Relaxed structures: Fd-3m LaRu2(100) on Fm-3m Cu(100)

2 cells of LaRu2(100) on 9 of Cu(100), with [010] along [011]; the film is strained by −1.1% and −1.1% in the plane and +2.6% along its normal. The learned potential PET-MAD placed the film on the substrate, for up to three pairs of terminations. DFT then relaxed up to 6 Å on each side of the interface, with the rest of the substrate held and the rest of the film rigid, and the same atoms of each slab alone.

The interface (63 Cu, 14 La and 28 Ru atoms), relaxed in r2SCAN+rVV10:
105
Lattice="7.5718 0 0 0 7.5718 0 0 0 38.4" pbc="T T F"
Cu 0 2.523 6.629
Cu 2.524 2.523 6.629
Cu 5.048 2.523 6.629
Cu 0 5.047 6.629
Cu 2.524 5.047 6.629
Cu 5.048 5.047 6.629
Cu 0 7.57 6.629
Cu 2.524 7.57 6.629
Cu 5.048 7.57 6.629
Cu 1.261 1.261 8.347
Cu 3.785 1.261 8.347
Cu 6.309 1.261 8.347
Cu 1.261 3.784 8.347
Cu 3.785 3.784 8.347
Cu 6.309 3.784 8.347
Cu 1.261 6.308 8.347
Cu 3.785 6.308 8.347
Cu 6.309 6.308 8.347
Cu 0.001 0.001 10.125
Cu 2.525 0.001 10.125
Cu 5.048 0.001 10.125
Cu 0.001 2.525 10.125
Cu 2.525 2.525 10.125
Cu 5.048 2.525 10.125
Cu 0.001 5.049 10.125
Cu 2.525 5.049 10.125
Cu 5.048 5.049 10.125
Cu 1.262 1.262 11.879
Cu 3.786 1.262 11.879
Cu 6.31 1.262 11.879
Cu 1.262 3.786 11.879
Cu 3.786 3.786 11.879
Cu 6.31 3.786 11.879
Cu 1.262 6.31 11.879
Cu 3.786 6.31 11.879
Cu 6.31 6.31 11.879
Cu 5.047 7.571 13.646
Cu 0.018 0.006 13.659
Cu 0.016 2.54 13.664
Cu 2.519 2.527 13.683
Cu 5.054 2.541 13.659
Cu 0.004 5.043 13.683
Cu 2.506 5.03 13.665
Cu 5.039 5.028 13.659
Cu 2.504 7.563 13.659
Cu 3.813 1.229 15.363
Cu 6.353 1.305 15.403
Cu 3.738 6.262 15.404
Cu 6.277 6.338 15.362
Cu 1.26 1.278 15.47
Cu 1.261 3.785 15.517
Cu 3.767 3.782 15.47
Cu 6.327 3.784 15.469
Cu 1.259 6.291 15.47
Cu 7.509 0.084 17.145
Cu 2.651 2.393 17.15
Cu 5.133 2.461 17.145
Cu 4.959 5.101 17.145
Cu 7.441 5.175 17.149
Cu 2.577 7.483 17.147
Cu 5.043 7.567 17.116
Cu 0.151 2.675 17.527
Cu 2.369 4.892 17.531
Ru 3.995 1.041 19.166
Ru 6.083 6.513 19.167
Ru 2.19 2.857 19.491
Ru 0.333 4.713 19.49
La 5.042 3.775 19.735
La 1.247 7.571 19.736
Ru 6.023 0.987 20.836
Ru 4.075 6.592 20.828
Ru 0.132 2.653 21.041
Ru 2.394 4.93 21.036
La 3.187 1.828 22.097
La 6.883 5.706 22.096
Ru 0.413 0.899 22.937
Ru 5.924 2.926 22.945
Ru 4.139 4.632 22.949
Ru 2.086 6.644 22.961
La 1.267 3.768 23.999
La 5.062 7.566 23.968
Ru 2.206 0.941 25.004
Ru 4.147 2.833 24.983
Ru 5.992 4.727 25.004
Ru 0.361 6.619 24.983
La 6.952 1.873 26.025
La 3.166 5.659 26.025
Ru 4.099 0.971 26.936
Ru 0.313 4.756 26.936
Ru 2.229 2.82 26.96
Ru 6.015 6.606 26.96
La 5.084 3.784 27.913
La 1.298 7.57 27.913
Ru 0.349 2.84 28.893
Ru 4.135 6.626 28.893
Ru 5.931 0.871 29.026
Ru 2.145 4.657 29.026
La 3.205 1.925 29.938
La 6.99 5.711 29.938
Ru 0.334 0.862 30.732
Ru 4.12 4.648 30.732
Ru 5.922 2.856 30.756
Ru 2.136 6.642 30.756
La 0.664 3.185 31.913
La 4.45 6.971 31.913

The strained slab of Fd-3m LaRu2(100) alone (14 La and 28 Ru atoms), relaxed in r2SCAN+rVV10:
42
Lattice="7.5718 0 0 0 7.5718 0 0 0 25.6" pbc="T T F"
La 5.034 3.771 6.478
La 1.248 7.556 6.478
Ru 4.054 0.999 6.615
Ru 2.236 2.78 6.624
Ru 0.268 4.785 6.615
Ru 6.021 6.566 6.624
Ru 6.108 1.07 8.04
Ru 0.186 2.711 8.02
Ru 2.322 4.856 8.04
Ru 3.972 6.497 8.02
La 3.125 1.862 9.164
La 6.911 5.648 9.164
Ru 0.36 0.86 10.025
Ru 5.875 2.872 10.038
Ru 4.146 4.646 10.025
Ru 2.089 6.658 10.038
La 1.245 3.759 11.074
La 5.031 7.545 11.074
Ru 2.183 0.935 12.092
Ru 4.124 2.828 12.07
Ru 5.969 4.721 12.092
Ru 0.338 6.614 12.07
La 6.929 1.867 13.113
La 3.143 5.653 13.113
Ru 4.076 0.965 14.024
Ru 2.206 2.815 14.048
Ru 0.29 4.751 14.024
Ru 5.992 6.601 14.048
La 5.061 3.779 15
La 1.275 7.565 15
Ru 0.327 2.835 15.98
Ru 4.112 6.621 15.98
Ru 5.908 0.865 16.113
Ru 2.122 4.651 16.113
La 3.182 1.92 17.026
La 6.968 5.706 17.026
Ru 0.311 0.857 17.82
Ru 5.9 2.851 17.844
Ru 4.097 4.643 17.82
Ru 2.114 6.637 17.844
La 0.641 3.18 19.001
La 4.427 6.965 19.001

The interface (63 Cu, 14 La and 28 Ru atoms), relaxed in r2SCAN+rVV10:
105
Lattice="7.5718 0 0 0 7.5718 0 0 0 38.4" pbc="T T F"
Cu 0 2.523 7
Cu 2.524 2.523 7
Cu 5.048 2.523 7
Cu 0 5.047 7
Cu 2.524 5.047 7
Cu 5.048 5.047 7
Cu 0 7.57 7
Cu 2.524 7.57 7
Cu 5.048 7.57 7
Cu 1.261 1.261 8.718
Cu 3.785 1.261 8.718
Cu 6.309 1.261 8.718
Cu 1.261 3.784 8.718
Cu 3.785 3.784 8.718
Cu 6.309 3.784 8.718
Cu 1.261 6.308 8.718
Cu 3.785 6.308 8.718
Cu 6.309 6.308 8.718
Cu 0.001 0.001 10.495
Cu 2.525 0.001 10.495
Cu 5.048 0.001 10.495
Cu 0.001 2.525 10.495
Cu 2.525 2.525 10.495
Cu 5.048 2.525 10.495
Cu 0.001 5.049 10.495
Cu 2.525 5.049 10.495
Cu 5.048 5.049 10.495
Cu 1.262 1.262 12.249
Cu 3.786 1.262 12.249
Cu 6.31 1.262 12.249
Cu 1.262 3.786 12.249
Cu 3.786 3.786 12.249
Cu 6.31 3.786 12.249
Cu 1.262 6.31 12.249
Cu 3.786 6.31 12.249
Cu 6.31 6.31 12.249
Cu 5.072 0.011 14.017
Cu 2.535 2.547 14.017
Cu 5.095 2.571 14.042
Cu 7.538 5.013 14.02
Cu 2.511 7.558 14
Cu 7.529 0.013 14.056
Cu 0.003 2.507 14.061
Cu 2.537 5.005 14.056
Cu 5.031 5.051 14.061
Cu 3.823 1.298 15.639
Cu 1.193 6.241 15.661
Cu 1.35 1.219 15.801
Cu 1.242 3.668 15.85
Cu 6.192 6.291 15.849
Cu 3.743 6.397 15.801
Cu 6.307 1.373 15.947
Cu 3.895 3.783 15.947
Cu 6.354 3.831 15.904
Cu 2.376 5.099 17.29
Cu 0.051 7.425 17.289
Cu 4.736 0.385 17.62
Cu 2.908 2.212 17.618
Cu 0.398 2.333 17.817
Cu 4.86 5.444 17.815
Cu 2.369 7.417 17.811
Cu 7.38 4.854 17.929
Cu 5.47 2.944 18.053
La 6.624 0.091 19.649
La 2.622 4.096 19.648
Ru 1.859 1.168 20.042
Ru 3.696 6.903 20.042
Ru 7.354 3.12 20.176
Ru 5.644 4.823 20.174
La 4.603 2.073 21.134
La 0.897 5.941 21.42
Ru 7.546 1.263 22.152
Ru 1.797 3.02 22.15
Ru 3.792 5.015 22.151
Ru 5.55 6.838 22.151
La 2.774 0.243 23.154
La 6.542 4.013 23.197
Ru 5.651 1.136 24.08
Ru 3.66 3.136 24.073
Ru 1.886 4.932 24.156
Ru 7.453 6.942 24.151
La 0.894 2.152 25.109
La 4.68 5.938 25.109
Ru 3.766 1.225 26.03
Ru 7.552 5.011 26.03
Ru 5.611 3.118 26.051
Ru 1.825 6.904 26.051
La 6.572 0.273 27.111
La 2.786 4.059 27.111
Ru 1.898 1.152 28.078
Ru 7.454 3.196 28.07
Ru 5.684 4.938 28.078
Ru 3.668 6.981 28.07
La 4.682 2.173 28.978
La 0.896 5.958 28.978
Ru 0.069 1.341 30.032
Ru 1.741 3.023 30.044
Ru 3.855 5.127 30.032
Ru 5.527 6.809 30.044
La 2.798 0.288 31.541
Ru 5.579 1.284 31.504
Ru 3.788 3.101 31.509
La 6.584 4.074 31.541
Ru 1.793 5.07 31.504
Ru 0.002 6.886 31.509

The strained slab of Fd-3m LaRu2(100) alone (14 La and 28 Ru atoms), relaxed in r2SCAN+rVV10:
42
Lattice="7.5718 0 0 0 7.5718 0 0 0 25.6" pbc="T T F"
La 2.133 3.296 6.455
La 5.833 7.211 6.465
Ru 1.836 1.157 7.727
Ru 3.688 6.913 7.735
Ru 7.405 3.091 7.801
Ru 5.6 4.895 7.804
La 0.933 5.972 8.489
La 4.677 2.163 8.718
Ru 7.437 1.107 9.432
Ru 3.627 4.921 9.438
Ru 1.836 3.229 9.599
Ru 5.77 6.876 9.603
La 2.811 0.285 10.583
La 6.561 4.031 10.639
Ru 1.837 5.012 11.534
Ru 7.536 6.889 11.53
Ru 5.683 1.167 11.646
Ru 3.69 3.164 11.641
La 0.92 2.176 12.572
La 4.706 5.962 12.572
Ru 3.793 1.248 13.493
Ru 5.638 3.142 13.515
Ru 0.007 5.034 13.493
Ru 1.852 6.928 13.515
La 6.598 0.296 14.575
La 2.812 4.082 14.575
Ru 1.925 1.175 15.542
Ru 7.48 3.219 15.534
Ru 5.71 4.961 15.542
Ru 3.694 7.005 15.534
La 4.709 2.196 16.441
La 0.923 5.982 16.441
Ru 0.095 1.365 17.496
Ru 1.767 3.047 17.507
Ru 3.881 5.151 17.496
Ru 5.553 6.833 17.507
La 2.825 0.311 19.004
Ru 5.605 1.308 18.967
Ru 3.815 3.124 18.972
La 6.611 4.097 19.004
Ru 1.819 5.094 18.967
Ru 0.029 6.91 18.972

The interface (63 Cu, 14 La and 28 Ru atoms), relaxed in r2SCAN+rVV10:
105
Lattice="7.5718 0 0 0 7.5718 0 0 0 40.32" pbc="T T F"
Cu 0 2.523 7.452
Cu 2.524 2.523 7.452
Cu 5.048 2.523 7.452
Cu 0 5.047 7.452
Cu 2.524 5.047 7.452
Cu 5.048 5.047 7.452
Cu 0 7.57 7.452
Cu 2.524 7.57 7.452
Cu 5.048 7.57 7.452
Cu 1.261 1.261 9.17
Cu 3.785 1.261 9.17
Cu 6.309 1.261 9.17
Cu 1.261 3.784 9.17
Cu 3.785 3.784 9.17
Cu 6.309 3.784 9.17
Cu 1.261 6.308 9.17
Cu 3.785 6.308 9.17
Cu 6.309 6.308 9.17
Cu 0.001 0.001 10.948
Cu 2.525 0.001 10.948
Cu 5.048 0.001 10.948
Cu 0.001 2.525 10.948
Cu 2.525 2.525 10.948
Cu 5.048 2.525 10.948
Cu 0.001 5.049 10.948
Cu 2.525 5.049 10.948
Cu 5.048 5.049 10.948
Cu 1.262 1.262 12.702
Cu 3.786 1.262 12.702
Cu 6.31 1.262 12.702
Cu 1.262 3.786 12.702
Cu 3.786 3.786 12.702
Cu 6.31 3.786 12.702
Cu 1.262 6.31 12.702
Cu 3.786 6.31 12.702
Cu 6.31 6.31 12.702
Cu 0.004 0.003 14.493
Cu 5.05 0.003 14.488
Cu 0.003 2.527 14.497
Cu 2.531 2.523 14.491
Cu 5.05 2.528 14.493
Cu 2.519 5.042 14.512
Cu 5.047 5.042 14.492
Cu 7.571 5.054 14.491
Cu 2.518 7.571 14.492
Cu 6.313 1.266 16.237
Cu 3.784 1.234 16.276
Cu 1.293 1.289 16.284
Cu 1.229 3.754 16.282
Cu 3.783 3.774 16.261
Cu 6.336 3.817 16.285
Cu 1.249 6.306 16.261
Cu 3.814 6.336 16.256
Cu 6.281 6.306 16.277
Cu 7.535 0.04 17.846
Cu 5.088 2.487 17.848
Cu 2.506 5.03 17.877
Cu 2.524 2.477 18.137
Cu 7.524 5.049 18.14
Cu 5.042 5.107 18.056
Cu 2.584 7.567 18.051
Cu 0.015 2.539 18.216
Cu 5.088 0.036 18.395
Ru 3.483 6.015 19.948
Ru 1.575 4.099 19.996
La 4.719 3.215 20.424
La 0.699 7.252 20.419
Ru 3.55 0.459 21.424
Ru 5.506 6.083 21.404
Ru 1.992 2.298 21.527
Ru 7.339 4.524 21.527
La 6.481 1.418 22.566
La 2.732 5.226 22.675
Ru 1.719 0.463 23.455
Ru 3.739 2.414 23.463
Ru 5.561 4.198 23.458
Ru 7.511 6.223 23.452
La 0.816 3.271 24.506
La 4.644 7.096 24.479
Ru 7.471 0.409 25.503
Ru 5.545 2.385 25.483
Ru 3.685 4.195 25.503
Ru 1.759 6.17 25.483
La 2.73 1.38 26.492
La 6.516 5.166 26.492
Ru 5.603 0.452 27.413
Ru 7.448 2.346 27.435
Ru 1.817 4.238 27.413
Ru 3.662 6.132 27.435
La 4.615 3.3 28.445
La 0.829 7.086 28.445
Ru 3.816 0.312 29.39
Ru 0.031 4.097 29.39
Ru 1.789 2.356 29.454
Ru 5.575 6.142 29.454
La 6.515 1.409 30.474
La 2.729 5.195 30.474
Ru 1.937 0.505 31.313
Ru 3.638 2.211 31.318
Ru 5.723 4.291 31.313
Ru 7.424 5.997 31.318
La 0.884 3.252 32.609
La 4.67 7.038 32.609
Ru 0.161 0.201 32.846
Ru 3.947 3.987 32.846

The strained slab of Fd-3m LaRu2(100) alone (14 La and 28 Ru atoms), relaxed in r2SCAN+rVV10:
42
Lattice="7.5718 0 0 0 7.5718 0 0 0 26.88" pbc="T T F"
Ru 3.333 5.659 7.052
La 4.654 3.456 7.154
Ru 1.447 3.962 7.348
La 0.973 7.183 7.25
Ru 5.48 6.315 8.518
Ru 3.804 0.454 8.555
Ru 2.146 2.111 8.593
Ru 7.164 4.693 8.577
La 6.599 1.572 9.466
La 2.727 5.213 9.71
Ru 1.763 0.484 10.487
Ru 3.89 2.492 10.494
Ru 5.558 4.297 10.502
Ru 7.567 6.382 10.488
La 0.877 3.355 11.588
La 4.705 7.204 11.569
Ru 7.553 0.531 12.577
Ru 5.627 2.507 12.557
Ru 3.767 4.317 12.577
Ru 1.841 6.292 12.557
La 2.812 1.502 13.566
La 6.598 5.288 13.566
Ru 5.685 0.574 14.487
Ru 7.53 2.468 14.509
Ru 1.899 4.36 14.487
Ru 3.744 6.254 14.509
La 4.697 3.422 15.519
La 0.911 7.208 15.519
Ru 3.898 0.434 16.465
Ru 1.871 2.478 16.528
Ru 0.112 4.22 16.465
Ru 5.657 6.264 16.528
La 6.596 1.531 17.548
La 2.811 5.317 17.548
Ru 2.019 0.627 18.387
Ru 3.72 2.333 18.392
Ru 5.805 4.413 18.387
Ru 7.505 6.119 18.392
La 0.966 3.374 19.683
La 4.752 7.16 19.683
Ru 0.243 0.324 19.921
Ru 4.029 4.109 19.921
